Relaxed structures from a DFT study of these cases:
- the reaction Si(nPr)(OMe)3 → C6H15O3Si* + H* (by C-H scission; Si(nPr)(OMe)3 = trimethoxy(propyl)silane) on bare Ru(0001)
- the reaction Si(nPr)(OMe)3 → Si(nPr)(OMe)2* + OMe* (Si(nPr)(OMe)3 = trimethoxy(propyl)silane) on bare Ru(0001)
- trimethoxy(propyl)silane adsorbed on bare Ru(0001)

They can include metastable forms and reference structures, such as a clean host or a free molecule. Learned potentials proposed many of the starting structures, and made any amorphous part.

A slab (C6H16O3Ru64Si), relaxed in r2SCAN+rVV10 with the first 32 atoms held:
90
Lattice="10.788 0 0 -5.394 9.3427 0 0 0 30" pbc="T T F"
Ru 0 1.557 6
Ru 2.697 1.557 6
Ru 5.394 1.557 6
Ru 8.091 1.557 6
Ru -1.348 3.893 6
Ru 1.348 3.893 6
Ru 4.045 3.893 6
Ru 6.743 3.893 6
Ru -2.697 6.228 6
Ru 0 6.228 6
Ru 2.697 6.228 6
Ru 5.394 6.228 6
Ru -4.045 8.564 6
Ru -1.348 8.564 6
Ru 1.348 8.564 6
Ru 4.045 8.564 6
Ru 1.348 0.779 8.126
Ru 4.045 0.779 8.126
Ru 6.743 0.779 8.126
Ru 9.44 0.779 8.126
Ru 0 3.114 8.126
Ru 2.697 3.114 8.126
Ru 5.394 3.114 8.126
Ru 8.091 3.114 8.126
Ru -1.348 5.45 8.126
Ru 1.348 5.45 8.126
Ru 4.045 5.45 8.126
Ru 6.743 5.45 8.126
Ru -2.697 7.786 8.126
Ru 0 7.786 8.126
Ru 2.697 7.786 8.126
Ru 5.394 7.786 8.126
Ru 1.345 3.893 10.245
Ru 6.741 3.895 10.248
Ru -2.7 6.234 10.25
Ru 2.696 6.233 10.248
Ru -0.002 1.558 10.257
Ru 2.693 1.555 10.259
Ru 5.39 1.557 10.252
Ru 8.091 1.556 10.255
Ru -1.347 3.893 10.252
Ru 4.042 3.894 10.257
Ru 0.001 6.23 10.252
Ru 5.391 6.23 10.254
Ru -4.048 8.566 10.263
Ru -1.353 8.563 10.252
Ru 1.35 8.563 10.255
Ru 4.045 8.566 10.26
Ru 1.347 0.793 12.347
Ru 4.066 0.777 12.294
Ru 6.735 0.782 12.304
Ru 9.403 0.804 12.297
Ru -0.022 3.141 12.294
Ru 2.711 3.136 12.294
Ru 5.391 3.115 12.3
Ru 8.091 3.118 12.301
Ru 4.024 5.434 12.293
Ru 6.756 5.428 12.288
Ru -1.351 5.454 12.306
Ru 1.348 5.45 12.306
Ru -2.665 7.773 12.293
Ru -0.004 7.784 12.307
Ru 2.675 7.788 12.304
Ru 5.395 7.771 12.343
O 1.306 0.758 14.623
O 5.582 7.716 14.593
H 9.166 1.187 14.925
H 2.705 2.24 14.907
H 4.345 6.087 14.926
H 6.098 5.751 14.965
H 2.844 8.2 15.027
H 1.011 2.777 15.064
H 6.694 0.807 15.209
C 1.717 1.973 15.292
C 5.319 6.462 15.257
Si -5.127 9.119 15.477
C 9.396 0.52 15.774
C 2.866 8.841 15.923
C 6.902 0.166 16.074
H 0.707 8.768 16.131
H 5.321 6.605 16.34
H 1.769 1.802 16.37
H -3.01 7.301 16.404
H -2.366 8.949 16.499
H 9.446 1.171 16.655
H 3.059 8.178 16.774
C -3.08 8.25 16.945
O -4.409 8.778 16.9
H 6.865 0.791 16.97
H -2.822 8.088 17.99

A slab (C6H16O3Ru64Si), relaxed in r2SCAN+rVV10 with the first 32 atoms held:
90
Lattice="10.788 0 0 -5.394 9.3427 0 0 0 30" pbc="T T F"
Ru 0 1.557 6
Ru 2.697 1.557 6
Ru 5.394 1.557 6
Ru 8.091 1.557 6
Ru -1.348 3.893 6
Ru 1.348 3.893 6
Ru 4.045 3.893 6
Ru 6.743 3.893 6
Ru -2.697 6.228 6
Ru 0 6.228 6
Ru 2.697 6.228 6
Ru 5.394 6.228 6
Ru -4.045 8.564 6
Ru -1.348 8.564 6
Ru 1.348 8.564 6
Ru 4.045 8.564 6
Ru 1.348 0.779 8.126
Ru 4.045 0.779 8.126
Ru 6.743 0.779 8.126
Ru 9.44 0.779 8.126
Ru 0 3.114 8.126
Ru 2.697 3.114 8.126
Ru 5.394 3.114 8.126
Ru 8.091 3.114 8.126
Ru -1.348 5.45 8.126
Ru 1.348 5.45 8.126
Ru 4.045 5.45 8.126
Ru 6.743 5.45 8.126
Ru -2.697 7.786 8.126
Ru 0 7.786 8.126
Ru 2.697 7.786 8.126
Ru 5.394 7.786 8.126
Ru 1.347 3.894 10.244
Ru -0.001 6.231 10.245
Ru 2.693 6.229 10.249
Ru 5.393 6.231 10.248
Ru -0.003 1.555 10.26
Ru 2.693 1.557 10.251
Ru 5.389 1.557 10.258
Ru 8.092 1.556 10.252
Ru -1.349 3.895 10.26
Ru 4.041 3.894 10.255
Ru 6.739 3.896 10.251
Ru -2.701 6.233 10.259
Ru -4.049 8.566 10.267
Ru -1.353 8.563 10.255
Ru 1.343 8.564 10.255
Ru 4.046 8.565 10.252
Ru 1.343 0.8 12.343
Ru 4.08 0.801 12.292
Ru 6.737 0.777 12.305
Ru 9.412 0.781 12.301
Ru -0.022 3.137 12.294
Ru 2.713 3.138 12.291
Ru 5.386 3.118 12.305
Ru 8.088 3.118 12.303
Ru -1.341 5.429 12.295
Ru 6.728 5.426 12.294
Ru 1.342 5.451 12.304
Ru 4.042 5.451 12.302
Ru -2.694 7.775 12.346
Ru 0.02 7.793 12.295
Ru 2.688 7.783 12.305
Ru 5.355 7.765 12.299
O 1.486 0.828 14.598
O -2.708 7.832 14.616
H 5.108 7.334 14.804
H 0.255 2.464 14.909
H -2.064 5.89 14.915
H 2.009 2.781 15.016
H 9.524 0.285 15.053
H -0.82 7.155 15.109
H 2.633 7.63 15.184
C 1.213 2.075 15.268
C -1.861 6.891 15.308
Si -3.81 8.75 15.454
C 5.336 7.955 15.689
C 4.186 8.945 15.915
H 3.929 0.642 16.07
C 2.846 8.243 16.069
H 2.03 8.963 16.171
H 1.172 1.918 16.348
H -2.065 6.921 16.38
H 5.408 7.246 16.524
H 9.783 0.228 16.792
H 2.842 7.582 16.94
O -3.172 9.09 16.914
C 3.491 0.393 17.044
H 3.366 1.312 17.617
H -1.218 9.074 17.576

A slab (C6H16O3Ru64Si), relaxed in r2SCAN+rVV10 with the first 32 atoms held:
90
Lattice="10.788 0 0 -5.394 9.3427 0 0 0 30" pbc="T T F"
Ru 0 1.557 6
Ru 2.697 1.557 6
Ru 5.394 1.557 6
Ru 8.091 1.557 6
Ru -1.348 3.893 6
Ru 1.348 3.893 6
Ru 4.045 3.893 6
Ru 6.743 3.893 6
Ru -2.697 6.228 6
Ru 0 6.228 6
Ru 2.697 6.228 6
Ru 5.394 6.228 6
Ru -4.045 8.564 6
Ru -1.348 8.564 6
Ru 1.348 8.564 6
Ru 4.045 8.564 6
Ru 1.348 0.779 8.126
Ru 4.045 0.779 8.126
Ru 6.743 0.779 8.126
Ru 9.44 0.779 8.126
Ru 0 3.114 8.126
Ru 2.697 3.114 8.126
Ru 5.394 3.114 8.126
Ru 8.091 3.114 8.126
Ru -1.348 5.45 8.126
Ru 1.348 5.45 8.126
Ru 4.045 5.45 8.126
Ru 6.743 5.45 8.126
Ru -2.697 7.786 8.126
Ru 0 7.786 8.126
Ru 2.697 7.786 8.126
Ru 5.394 7.786 8.126
Ru 5.391 1.557 10.246
Ru 4.045 3.892 10.248
Ru 6.741 3.895 10.244
Ru 4.041 8.564 10.25
Ru -0.002 1.563 10.252
Ru 2.698 1.557 10.254
Ru 8.087 1.56 10.259
Ru -1.349 3.897 10.261
Ru 1.346 3.896 10.252
Ru -2.697 6.229 10.255
Ru -0.001 6.228 10.269
Ru 2.691 6.231 10.251
Ru 5.394 6.227 10.253
Ru -4.044 8.564 10.256
Ru -1.349 8.564 10.256
Ru 1.345 8.563 10.258
Ru 1.349 0.787 12.303
Ru 4.025 0.798 12.295
Ru 6.749 0.802 12.295
Ru 9.436 0.781 12.302
Ru 0.007 3.09 12.296
Ru 2.701 3.107 12.302
Ru 5.39 3.114 12.306
Ru 8.08 3.092 12.295
Ru -1.364 5.447 12.346
Ru 1.379 5.433 12.302
Ru 4.049 5.452 12.301
Ru 6.709 5.457 12.293
Ru -2.737 7.808 12.294
Ru 0.002 7.797 12.344
Ru 2.724 7.789 12.293
Ru 5.39 7.781 12.304
O -1.44 5.558 14.629
O -0.002 7.757 14.627
H 5.914 0.403 14.821
H 1.884 5.517 14.804
H -2.003 3.592 14.941
H 7.46 4.788 15.014
H 0.944 4.096 15.204
H 1.832 8.582 15.157
C -2.289 4.59 15.288
C 0.768 8.788 15.29
H -3.408 7.512 15.445
H 3.352 3.71 15.604
Si -0.649 6.611 15.64
C 1.545 4.895 15.654
H -2.462 8.995 15.663
C -2.811 8.086 16.162
C 2.774 4.298 16.321
H -2.173 4.658 16.374
H 0.509 8.829 16.352
C 0.67 5.74 16.59
H 3.424 5.083 16.715
O -1.706 7.313 16.65
H -3.431 8.354 17.015
H 1.281 6.482 17.116
H 2.49 3.646 17.151
H 0.225 5.114 17.371

A slab (C6H16O3Ru64Si), relaxed in r2SCAN+rVV10 with the first 32 atoms held:
90
Lattice="10.788 0 0 -5.394 9.3427 0 0 0 30" pbc="T T F"
Ru 0 1.557 6
Ru 2.697 1.557 6
Ru 5.394 1.557 6
Ru 8.091 1.557 6
Ru -1.348 3.893 6
Ru 1.348 3.893 6
Ru 4.045 3.893 6
Ru 6.743 3.893 6
Ru -2.697 6.228 6
Ru 0 6.228 6
Ru 2.697 6.228 6
Ru 5.394 6.228 6
Ru -4.045 8.564 6
Ru -1.348 8.564 6
Ru 1.348 8.564 6
Ru 4.045 8.564 6
Ru 1.348 0.779 8.126
Ru 4.045 0.779 8.126
Ru 6.743 0.779 8.126
Ru 9.44 0.779 8.126
Ru 0 3.114 8.126
Ru 2.697 3.114 8.126
Ru 5.394 3.114 8.126
Ru 8.091 3.114 8.126
Ru -1.348 5.45 8.126
Ru 1.348 5.45 8.126
Ru 4.045 5.45 8.126
Ru 6.743 5.45 8.126
Ru -2.697 7.786 8.126
Ru 0 7.786 8.126
Ru 2.697 7.786 8.126
Ru 5.394 7.786 8.126
Ru -1.348 3.89 10.248
Ru 1.342 3.89 10.249
Ru -0.003 6.231 10.249
Ru 2.695 6.234 10.247
Ru -1.355 8.563 10.249
Ru -0.004 1.559 10.263
Ru 2.695 1.559 10.257
Ru 5.393 1.557 10.253
Ru 8.091 1.559 10.257
Ru 4.04 3.893 10.251
Ru 6.742 3.895 10.254
Ru -2.7 6.236 10.25
Ru 5.392 6.232 10.255
Ru -4.05 8.563 10.266
Ru 1.35 8.562 10.25
Ru 4.046 8.568 10.268
Ru 1.369 0.795 12.317
Ru 4.057 0.781 12.297
Ru 6.717 0.777 12.29
Ru -0.001 3.146 12.296
Ru 2.699 3.131 12.297
Ru 5.389 3.118 12.297
Ru 8.081 3.144 12.293
Ru 4.023 5.429 12.286
Ru 6.758 5.434 12.293
Ru -1.354 5.45 12.305
Ru 1.347 5.452 12.305
Ru -2.675 7.778 12.3
Ru -0.004 7.785 12.304
Ru 2.66 7.766 12.29
Ru 9.421 0.797 12.351
Ru 5.385 7.761 12.354
H 1.767 1.168 14.374
O 9.404 0.759 14.636
O 5.231 7.713 14.62
H 7.357 0.478 14.851
H 4.219 0.886 15.003
H 4.496 5.821 14.981
H 6.272 5.975 15.024
H -2.731 8.263 14.985
H 7.954 2.144 15.09
C 1.465 0.677 15.329
C 8.158 1.09 15.285
C 5.329 6.451 15.307
Si 5.209 9.199 15.335
C -2.824 9.046 15.754
C 3.915 0.388 15.934
H 1.415 1.539 16.01
H -0.697 9.013 16.19
H 8.229 0.892 16.355
H 5.281 6.616 16.384
H 3.869 1.153 16.714
H -3.109 8.527 16.678
O 4.778 8.893 16.884
H -0.664 1.452 17.751
C 10.428 0.424 17.973
H 0.703 0.424 18.232
H 9.856 0.07 18.83

A slab (C6H16O3Ru64Si), relaxed in r2SCAN+rVV10 with the first 32 atoms held:
90
Lattice="10.788 0 0 -5.394 9.3427 0 0 0 30" pbc="T T F"
Ru 0 1.557 6
Ru 2.697 1.557 6
Ru 5.394 1.557 6
Ru 8.091 1.557 6
Ru -1.348 3.893 6
Ru 1.348 3.893 6
Ru 4.045 3.893 6
Ru 6.743 3.893 6
Ru -2.697 6.228 6
Ru 0 6.228 6
Ru 2.697 6.228 6
Ru 5.394 6.228 6
Ru -4.045 8.564 6
Ru -1.348 8.564 6
Ru 1.348 8.564 6
Ru 4.045 8.564 6
Ru 1.348 0.779 8.126
Ru 4.045 0.779 8.126
Ru 6.743 0.779 8.126
Ru 9.44 0.779 8.126
Ru 0 3.114 8.126
Ru 2.697 3.114 8.126
Ru 5.394 3.114 8.126
Ru 8.091 3.114 8.126
Ru -1.348 5.45 8.126
Ru 1.348 5.45 8.126
Ru 4.045 5.45 8.126
Ru 6.743 5.45 8.126
Ru -2.697 7.786 8.126
Ru 0 7.786 8.126
Ru 2.697 7.786 8.126
Ru 5.394 7.786 8.126
Ru -2.697 6.228 10.25
Ru 2.699 6.232 10.247
Ru 1.346 8.566 10.247
Ru 0.002 1.56 10.251
Ru 2.698 1.566 10.273
Ru 5.392 1.56 10.254
Ru 8.087 1.557 10.251
Ru -1.349 3.894 10.255
Ru 1.349 3.887 10.255
Ru 4.036 3.889 10.265
Ru 6.737 3.893 10.255
Ru -0.004 6.234 10.258
Ru 5.39 6.23 10.253
Ru -4.048 8.568 10.256
Ru -1.35 8.566 10.254
Ru 4.044 8.566 10.25
Ru 1.336 0.77 12.303
Ru 4.055 0.766 12.308
Ru 6.749 0.773 12.302
Ru 9.437 0.781 12.303
Ru -0.033 3.103 12.293
Ru 5.403 3.12 12.312
Ru 8.091 3.116 12.303
Ru -1.363 5.443 12.296
Ru 1.333 5.47 12.304
Ru 4.076 5.479 12.288
Ru 6.741 5.452 12.299
Ru -2.708 7.78 12.3
Ru 0.007 7.798 12.293
Ru 2.697 7.804 12.297
Ru 5.386 7.787 12.304
Ru 2.681 3.12 12.372
H 1.151 5.168 14.365
H 4.373 0.314 14.583
H 2.897 5.53 14.75
H 5.356 2.624 14.801
O 2.343 3.515 14.758
H -2.429 7.565 14.914
H 1.947 0.628 14.979
C 2.039 4.896 14.987
H -0.736 7.337 15.364
H 5.615 4.254 15.467
C 3.948 0.042 15.572
C -1.649 7.882 15.622
C 5.455 3.206 15.734
C 2.653 0.816 15.804
H 1.719 5.059 16.018
Si 2.817 2.634 16.096
H 4.715 0.345 16.293
H 6.33 2.829 16.268
O 4.31 3.082 16.567
H -1.973 7.566 16.618
H 2.153 0.421 16.699
O 1.811 3.124 17.282
C 2.04 2.845 18.654
H 2.055 1.766 18.841
H 2.989 3.274 18.986
H 1.225 3.284 19.229

A slab (C6H16O3Ru64Si), relaxed in r2SCAN+rVV10 with the first 32 atoms held:
90
Lattice="10.788 0 0 -5.394 9.3427 0 0 0 30" pbc="T T F"
Ru 0 1.557 6
Ru 2.697 1.557 6
Ru 5.394 1.557 6
Ru 8.091 1.557 6
Ru -1.348 3.893 6
Ru 1.348 3.893 6
Ru 4.045 3.893 6
Ru 6.743 3.893 6
Ru -2.697 6.228 6
Ru 0 6.228 6
Ru 2.697 6.228 6
Ru 5.394 6.228 6
Ru -4.045 8.564 6
Ru -1.348 8.564 6
Ru 1.348 8.564 6
Ru 4.045 8.564 6
Ru 1.348 0.779 8.126
Ru 4.045 0.779 8.126
Ru 6.743 0.779 8.126
Ru 9.44 0.779 8.126
Ru 0 3.114 8.126
Ru 2.697 3.114 8.126
Ru 5.394 3.114 8.126
Ru 8.091 3.114 8.126
Ru -1.348 5.45 8.126
Ru 1.348 5.45 8.126
Ru 4.045 5.45 8.126
Ru 6.743 5.45 8.126
Ru -2.697 7.786 8.126
Ru 0 7.786 8.126
Ru 2.697 7.786 8.126
Ru 5.394 7.786 8.126
Ru 5.388 1.558 10.248
Ru 0.002 6.227 10.248
Ru 2.69 6.229 10.25
Ru -1.351 8.571 10.25
Ru 1.348 8.566 10.25
Ru 4.043 8.569 10.249
Ru -0.002 1.562 10.266
Ru 2.697 1.56 10.262
Ru 8.095 1.557 10.25
Ru -1.349 3.893 10.256
Ru 1.347 3.891 10.268
Ru 4.042 3.892 10.257
Ru 6.741 3.892 10.254
Ru -2.698 6.233 10.251
Ru 5.39 6.231 10.252
Ru -4.048 8.566 10.256
Ru 1.345 0.752 12.315
Ru 4.067 0.763 12.296
Ru 6.739 0.784 12.305
Ru 9.416 0.763 12.3
Ru 5.418 3.11 12.293
Ru 8.062 3.109 12.294
Ru -1.362 5.48 12.287
Ru 1.343 5.492 12.29
Ru 4.051 5.472 12.289
Ru 6.739 5.453 12.297
Ru -2.689 7.776 12.296
Ru -0.004 7.787 12.305
Ru 2.692 7.789 12.304
Ru 5.383 7.775 12.296
Ru -0.023 3.132 12.354
Ru 2.715 3.122 12.352
H 1.502 0.209 14.372
O 2.695 3.149 14.636
O 0.019 3.274 14.622
H 3.448 5.07 14.871
H 9.899 0.494 15.002
H 8.786 3.121 15.031
H -1.339 4.776 14.997
H 5.489 7.532 15.032
H 4.616 3.736 15.073
C 1.229 0.71 15.331
Si 1.32 2.551 15.335
C -1.151 3.748 15.316
C 3.598 4.067 15.287
C 10.636 0.21 15.77
H 2.015 0.338 16.004
C 5.205 8.045 15.961
H 4.203 7.703 16.23
H -0.98 3.708 16.391
H 3.407 4.083 16.36
H 10.323 0.715 16.692
H 5.906 7.727 16.739
O 1.267 3.075 16.885
H 2.936 2.181 17.772
C 1.886 2.413 17.978
H 1.364 1.482 18.218
H 1.839 3.076 18.842

A slab (C6H16O3Ru64Si), relaxed in r2SCAN+rVV10 with the first 32 atoms held:
90
Lattice="10.788 0 0 -5.394 9.3427 0 0 0 30" pbc="T T F"
Ru 0 1.557 6
Ru 2.697 1.557 6
Ru 5.394 1.557 6
Ru 8.091 1.557 6
Ru -1.348 3.893 6
Ru 1.348 3.893 6
Ru 4.045 3.893 6
Ru 6.743 3.893 6
Ru -2.697 6.228 6
Ru 0 6.228 6
Ru 2.697 6.228 6
Ru 5.394 6.228 6
Ru -4.045 8.564 6
Ru -1.348 8.564 6
Ru 1.348 8.564 6
Ru 4.045 8.564 6
Ru 1.348 0.779 8.126
Ru 4.045 0.779 8.126
Ru 6.743 0.779 8.126
Ru 9.44 0.779 8.126
Ru 0 3.114 8.126
Ru 2.697 3.114 8.126
Ru 5.394 3.114 8.126
Ru 8.091 3.114 8.126
Ru -1.348 5.45 8.126
Ru 1.348 5.45 8.126
Ru 4.045 5.45 8.126
Ru 6.743 5.45 8.126
Ru -2.697 7.786 8.126
Ru 0 7.786 8.126
Ru 2.697 7.786 8.126
Ru 5.394 7.786 8.126
Ru -1.35 3.896 10.245
Ru 1.335 3.891 10.245
Ru 4.046 3.887 10.241
Ru 2.696 6.235 10.243
Ru 5.398 6.225 10.243
Ru -4.045 8.57 10.227
Ru 0.003 1.559 10.257
Ru 2.695 1.558 10.261
Ru 5.393 1.556 10.262
Ru 8.087 1.561 10.254
Ru 6.74 3.895 10.26
Ru -2.702 6.228 10.253
Ru -0.008 6.235 10.264
Ru -1.347 8.565 10.261
Ru 1.342 8.564 10.257
Ru 4.044 8.564 10.257
Ru 1.368 0.782 12.297
Ru 4.048 0.768 12.302
Ru 6.705 0.803 12.297
Ru 9.438 0.831 12.335
Ru -0.03 3.121 12.289
Ru 2.684 3.143 12.315
Ru 5.431 3.092 12.302
Ru 8.071 3.14 12.299
Ru 1.35 5.426 12.311
Ru 4.036 5.413 12.305
Ru -1.362 5.451 12.306
Ru 6.747 5.454 12.301
Ru -2.704 7.79 12.303
Ru -0.037 7.799 12.303
Ru 2.666 7.785 12.334
Ru 5.408 7.789 12.331
O 2.713 4.644 13.85
Si 4.536 8.312 14.441
O 9.505 0.623 14.513
O 2.942 7.667 14.529
H 1.56 0.645 15.069
H -0.28 2.279 15.234
H -3.454 7.515 15.192
H 1.705 9.196 15.222
C 2.768 4.48 15.258
H 1.044 7.546 15.285
H 8.737 2.301 15.39
C 1.942 8.148 15.431
C 9.626 1.671 15.462
H 3.657 3.899 15.52
H 1.873 3.947 15.594
H 2.814 5.462 15.733
C 1.925 0.167 15.99
H 3.011 0.276 15.981
C 5.386 7.842 16.054
C -3.882 8.047 16.053
H 5.157 6.778 16.19
H 9.713 1.255 16.468
H 2.3 8.043 16.461
H 1.528 0.733 16.839
H -3.448 7.583 16.945
H 4.932 8.369 16.904

A slab (C6H16O3Ru64Si), relaxed in r2SCAN+rVV10 with the first 32 atoms held:
90
Lattice="10.788 0 0 -5.394 9.3427 0 0 0 30" pbc="T T F"
Ru 0 1.557 6
Ru 2.697 1.557 6
Ru 5.394 1.557 6
Ru 8.091 1.557 6
Ru -1.348 3.893 6
Ru 1.348 3.893 6
Ru 4.045 3.893 6
Ru 6.743 3.893 6
Ru -2.697 6.228 6
Ru 0 6.228 6
Ru 2.697 6.228 6
Ru 5.394 6.228 6
Ru -4.045 8.564 6
Ru -1.348 8.564 6
Ru 1.348 8.564 6
Ru 4.045 8.564 6
Ru 1.348 0.779 8.126
Ru 4.045 0.779 8.126
Ru 6.743 0.779 8.126
Ru 9.44 0.779 8.126
Ru 0 3.114 8.126
Ru 2.697 3.114 8.126
Ru 5.394 3.114 8.126
Ru 8.091 3.114 8.126
Ru -1.348 5.45 8.126
Ru 1.348 5.45 8.126
Ru 4.045 5.45 8.126
Ru 6.743 5.45 8.126
Ru -2.697 7.786 8.126
Ru 0 7.786 8.126
Ru 2.697 7.786 8.126
Ru 5.394 7.786 8.126
Ru -0.005 1.556 10.248
Ru 2.688 1.559 10.239
Ru -1.343 3.898 10.245
Ru 4.036 3.901 10.248
Ru -4.048 8.568 10.247
Ru -1.349 8.558 10.244
Ru 1.351 8.562 10.242
Ru 5.398 1.555 10.269
Ru 8.085 1.558 10.263
Ru 1.344 3.892 10.251
Ru 6.743 3.894 10.261
Ru -2.698 6.232 10.251
Ru -0.002 6.233 10.256
Ru 2.698 6.236 10.253
Ru 5.39 6.228 10.252
Ru 4.045 8.566 10.267
Ru 1.377 0.806 12.326
Ru 4.045 0.78 12.301
Ru 6.731 0.763 12.313
Ru 9.425 0.794 12.339
Ru -0.01 3.15 12.284
Ru 2.708 3.141 12.285
Ru 5.381 3.137 12.315
Ru 8.093 3.15 12.313
Ru 4.032 5.442 12.296
Ru 6.755 5.441 12.288
Ru -1.355 5.455 12.305
Ru 1.349 5.455 12.305
Ru -2.676 7.753 12.279
Ru 0.015 7.775 12.298
Ru 2.664 7.77 12.293
Ru 5.404 7.759 12.34
H 6.728 2.36 13.367
H 3.81 0.843 14.295
C 1.624 0.942 14.473
O 9.552 0.794 14.589
O 5.549 7.82 14.585
H 1.537 2.009 14.731
H -2.357 8.658 14.779
H 7.599 0.158 14.873
C 2.975 0.404 14.923
Si 0.172 0.054 15.102
H 5.886 5.854 15.066
H 4.184 6.367 15.148
C 8.341 0.793 15.369
H 7.966 1.815 15.411
C 5.214 6.66 15.367
C 3.393 0.759 16.349
H 8.544 0.408 16.368
H 5.336 6.889 16.425
H 4.412 0.417 16.548
H 3.36 1.841 16.5
O 5.443 9.246 16.734
H 2.727 0.286 17.073
H 0.691 1.846 17.176
C 0.127 1.017 17.614
H 9.912 1.373 17.867
H 0.627 0.701 18.53
